Relaxed structures: R-3m Ti5Al2C3(0001) on P-3m1 Ta2C(0001)

1 cell of Ti5Al2C3(0001) on 1 of Ta2C(0001), with [11-20] along [11-20]; the film is strained by +1.4% and +1.4% in the plane and −0.7% along its normal. The learned potential PET-MAD placed the film on the substrate, for up to three pairs of terminations. DFT then relaxed up to 6 Å on each side of the interface, with the rest of the substrate held and the rest of the film rigid, and the same atoms of each slab alone.

The interface (2 Al, 6 C, 6 Ta and 5 Ti atoms), relaxed in r2SCAN+rVV10:
19
Lattice="3.1026 0 0 -1.5513 2.6869 0 0 0 43.2" pbc="T T F"
Ta 1.552 0.9 7.334
C 0.005 0.004 8.601
Ta 0.005 1.795 9.847
Ta 1.551 0.896 12.262
C 0 0 13.514
Ta 0 1.791 14.766
Ta 1.549 0.897 17.206
C 3.086 0.009 18.455
Ta -0.029 1.808 19.707
Ti 1.727 0.795 22.169
C -1.377 2.587 23.283
Ti 0.169 1.694 24.545
C 1.719 0.799 25.848
Ti -1.383 2.59 26.906
Al 0.168 1.695 29.182
Ti -1.383 2.589 31.42
C 1.72 0.798 32.553
Ti 0.169 1.694 33.703
Al -1.377 2.589 35.917

The strained slab of R-3m Ti5Al2C3(0001) alone (2 Al, 3 C and 5 Ti atoms), relaxed in r2SCAN+rVV10:
10
Lattice="3.1026 0 0 -1.5513 2.6869 0 0 0 26.88" pbc="T T F"
Ti 1.58 0.884 6.594
C -1.526 2.677 7.59
Ti 0.024 1.781 8.919
C 1.577 0.885 10.192
Ti -1.526 2.677 11.253
Al 0.025 1.781 13.529
Ti -1.526 2.676 15.767
C 1.577 0.885 16.9
Ti 0.026 1.781 18.05
Al -1.521 2.675 20.263

The interface (2 Al, 6 C, 6 Ta and 5 Ti atoms), relaxed in r2SCAN+rVV10:
19
Lattice="3.1026 0 0 -1.5513 2.6869 0 0 0 43.2" pbc="T T F"
Ta 1.552 0.9 7.508
C 0.005 0.004 8.774
Ta 0.005 1.795 10.02
Ta 1.551 0.896 12.435
C 0 0 13.687
Ta 0 1.791 14.94
Ta 1.579 0.879 17.385
C -1.536 2.677 18.626
Ta 0.01 1.785 19.877
Al 1.563 0.888 22.108
Ti 0.014 1.782 24.331
C -1.539 2.679 25.478
Ti 1.562 0.888 26.604
Al 0.014 1.782 28.872
Ti 1.565 0.886 31.148
C -1.538 2.677 32.208
Ti 0.012 1.783 33.47
C 1.565 0.886 34.798
Ti -1.538 2.679 35.781

The strained slab of R-3m Ti5Al2C3(0001) alone (2 Al, 3 C and 5 Ti atoms), relaxed in r2SCAN+rVV10:
10
Lattice="3.1026 0 0 -1.5513 2.6869 0 0 0 26.88" pbc="T T F"
Al 1.551 0.893 6.621
Ti 0.002 1.787 8.82
C 1.554 2.682 9.97
Ti 1.553 0.891 11.093
Al 0.001 1.786 13.352
Ti 1.552 0.891 15.628
C 1.552 2.682 16.688
Ti -0.001 1.787 17.95
C 1.552 0.89 19.279
Ti 1.551 2.683 20.261

The interface (2 Al, 6 C, 6 Ta and 5 Ti atoms), relaxed in r2SCAN+rVV10:
19
Lattice="3.1026 0 0 -1.5513 2.6869 0 0 0 43.2" pbc="T T F"
Ta 1.552 0.9 7.469
C 0.005 0.004 8.736
Ta 0.005 1.795 9.982
Ta 1.551 0.896 12.397
C 0 0 13.649
Ta 0 1.791 14.901
Ta 1.58 0.877 17.346
C -1.535 2.675 18.586
Ta 0.01 1.782 19.836
Al 1.563 0.884 22.064
Ti 0.012 1.778 24.307
C -1.541 2.675 25.378
Ti 1.561 0.883 26.658
C 0.008 1.78 27.945
Ti -1.543 2.675 29.007
Al 1.56 0.884 31.283
Ti -1.541 2.673 33.529
C 0.01 1.778 34.667
Ti 1.562 0.88 35.787

The strained slab of R-3m Ti5Al2C3(0001) alone (2 Al, 3 C and 5 Ti atoms), relaxed in r2SCAN+rVV10:
10
Lattice="3.1026 0 0 -1.5513 2.6869 0 0 0 26.88" pbc="T T F"
Al 1.555 0.883 6.588
Ti 0.01 1.774 8.806
C 1.561 2.67 9.884
Ti 1.559 0.879 11.159
C 0.005 1.776 12.45
Ti 1.557 2.672 13.512
Al 1.557 0.88 15.788
Ti 1.558 2.67 18.034
C 0.007 1.774 19.172
Ti 1.559 0.877 20.292
